Relaxed surfaces of La5Sn4 (Pnma)

Miller indices refer to the conventional cell with roughly a = 8.5 Å, b = 16.4 Å, c = 8.7 Å. A slab's termination, or an adsorbate's site, needn't be the most stable one. Unless it was free, the lattice is the bulk crystal's, which may come from another functional.

A (010) slab (20 La and 16 Sn atoms, net moment 2.9 μB), relaxed in r2SCAN:
36
Lattice="8.5744 0 0 0 8.6494 0 0 0 30.5342" pbc="T T F"
Sn 2.434 4.327 7.984
Sn 6.721 8.647 7.984
La 3.964 1.559 8.881
La 8.251 2.766 8.881
La 5.167 5.89 8.9
La 0.88 7.084 8.9
Sn 7.755 5.355 11.133
Sn 3.467 7.619 11.133
Sn 1.375 1.111 11.161
Sn 5.662 3.214 11.161
La 2.406 4.335 11.215
La 6.694 8.639 11.215
La 5.208 5.744 13.382
La 0.921 7.23 13.382
La 3.962 1.546 13.563
La 8.249 2.779 13.563
Sn 2.326 4.54 14.561
Sn 6.613 8.434 14.561
Sn 1.961 0.215 15.973
Sn 6.249 4.11 15.973
La 0.325 5.87 16.972
La 4.612 7.104 16.972
La 7.653 1.419 17.152
La 3.366 2.906 17.152
La 1.881 0.01 19.319
La 6.168 4.315 19.319
Sn 5.107 1.031 19.402
Sn 0.82 3.294 19.402
Sn 2.912 5.435 19.373
Sn 7.2 7.539 19.373
La 7.694 1.566 21.634
La 3.407 2.759 21.634
La 0.323 5.883 21.653
La 4.61 7.091 21.653
Sn 1.853 0.002 22.55
Sn 6.14 4.323 22.55

A (101) slab (40 La and 32 Sn atoms, net moment 3.2 μB), relaxed in r2SCAN:
72
Lattice="12.1792 0 0 0 16.3669 0 0 0 28.0868" pbc="T T F"
Sn 2.208 4.092 8.151
La 11.975 2.092 9.236
Sn 6.269 4.092 9.228
Sn 9.299 4.092 9.174
La 11.975 6.092 9.236
La 4 1.626 9.312
La 4 6.558 9.312
Sn 7.066 9.083 9.451
La 10.278 9.446 9.474
La 7.319 12.275 9.532
La 10.278 15.105 9.474
Sn 7.066 15.467 9.451
Sn 1.418 8.936 9.592
La 1.228 12.275 9.574
Sn 1.418 15.615 9.592
La 4.292 10.029 10.774
La 4.292 14.521 10.774
Sn 1.779 4.092 11.009
Sn 10.286 12.275 11.044
La 7.734 1.829 11.107
La 7.734 6.354 11.107
Sn 10.649 0.731 12.129
Sn 10.649 7.452 12.129
La 4.861 4.092 12.318
La 10.733 4.092 12.325
Sn 4.842 0.754 12.538
Sn 4.842 7.429 12.538
La 0.272 10.135 12.682
La 0.272 14.416 12.682
La 8.175 9.883 12.794
Sn 2.793 12.275 12.754
Sn 5.864 12.275 12.775
La 8.175 14.667 12.794
La 1.727 1.643 13.218
La 1.727 6.54 13.218
Sn 7.855 4.092 13.835
Sn 10.36 12.275 14.252
La 4.31 9.826 14.869
La 4.31 14.724 14.869
La 10.041 1.699 15.293
Sn 0.173 4.092 15.312
Sn 3.244 4.092 15.333
La 10.041 6.484 15.293
La 5.765 1.951 15.405
La 5.765 6.232 15.405
Sn 1.194 8.938 15.548
Sn 1.194 15.613 15.548
La 1.175 12.275 15.769
La 7.483 12.275 15.762
Sn 7.567 8.915 15.958
Sn 7.567 15.635 15.958
Sn 7.93 4.092 17.043
La 10.482 10.013 16.98
La 10.482 14.538 16.98
Sn 4.258 12.275 17.078
La 1.744 1.846 17.313
La 1.744 6.338 17.313
Sn 4.618 0.752 18.495
La 4.809 4.092 18.513
Sn 4.618 7.431 18.495
Sn 11.15 0.9 18.636
La 7.938 1.262 18.613
La 10.897 4.092 18.555
La 7.938 6.921 18.613
Sn 11.15 7.284 18.636
La 2.037 9.809 18.774
La 2.037 14.741 18.774
La 6.241 10.275 18.85
Sn 8.917 12.275 18.913
Sn 11.947 12.275 18.858
La 6.241 14.275 18.85
Sn 3.829 12.275 19.936
